Relaxed structures from a DFT study of gaseous TiCp(NMe2)3; name: (cyclopentadienyl)tris(dimethylamido)titanium

They can include metastable forms and fragments. An ion may have rearranged or come apart. Learned potentials proposed many of the starting structures.

The cation of TiCp(NMe2)3 (11 C, 23 H, 3 N and 1 Ti atoms, charge +1, doublet), relaxed in ωB97X-D3(BJ):
38
pbc="F F F"
Ti -0.336 -0.093 -0.003
C -2.336 -1.15 0.521
C -1.73 -0.844 1.767
C -1.641 0.562 1.872
C -2.216 1.129 0.699
C -2.654 0.075 -0.13
H -2.541 -2.145 0.128
H -1.374 -1.561 2.506
H -1.238 1.117 2.719
H -2.308 2.195 0.488
H -3.135 0.175 -1.102
C -0.815 1.689 -2.322
N -0.22 0.467 -1.796
C 0.271 -0.369 -2.889
H -1.207 2.327 -1.519
H -0.064 2.274 -2.882
H -1.646 1.463 -3.014
H 0.591 -1.352 -2.526
H 1.12 0.115 -3.405
H -0.527 -0.531 -3.634
C 1.912 -1.541 -0.32
N 0.546 -1.721 0.176
C 0.344 -3.061 0.695
H 2.064 -0.526 -0.728
H 2.143 -2.256 -1.127
H 2.647 -1.689 0.491
H 0.579 -3.813 -0.079
H -0.694 -3.213 1.01
H 1.004 -3.254 1.56
C 1.121 2.613 0.688
N 0.982 1.215 1.005
C 1.792 0.766 2.111
H 0.491 2.888 -0.165
H 2.175 2.837 0.445
H 0.852 3.23 1.564
H 1.645 1.422 2.987
H 2.86 0.83 1.834
H 1.546 -0.27 2.372

The anion of TiCp(NMe2)3 (11 C, 23 H, 3 N and 1 Ti atoms, charge -1, doublet), relaxed in ωB97X-D3(BJ):
38
pbc="F F F"
Ti -0.196 -0.003 0.079
C -2.389 -0.994 0.47
C -1.861 -0.639 1.743
C -1.796 0.773 1.807
C -2.281 1.3 0.581
C -2.645 0.201 -0.242
H -2.536 -2.007 0.093
H -1.529 -1.33 2.52
H -1.392 1.354 2.637
H -2.335 2.355 0.309
H -3.01 0.265 -1.268
C -0.516 1.636 -2.454
N -0.127 0.376 -1.891
C -0.288 -0.684 -2.85
H -0.396 2.449 -1.719
H 0.094 1.911 -3.347
H -1.584 1.658 -2.793
H 0.026 -1.644 -2.411
H 0.316 -0.517 -3.773
H -1.347 -0.803 -3.195
C 2.249 -1.608 -0.487
N 0.922 -1.65 0.072
C 0.615 -2.959 0.573
H 2.466 -0.597 -0.866
H 2.379 -2.323 -1.334
H 3.037 -1.866 0.262
H 0.664 -3.747 -0.219
H -0.4 -2.993 1
H 1.32 -3.292 1.373
C 0.954 2.618 1.088
N 1.091 1.191 1.056
C 1.786 0.716 2.221
H 0.422 2.983 0.195
H 1.94 3.139 1.116
H 0.386 2.988 1.98
H 1.257 0.963 3.177
H 2.807 1.157 2.317
H 1.896 -0.379 2.178
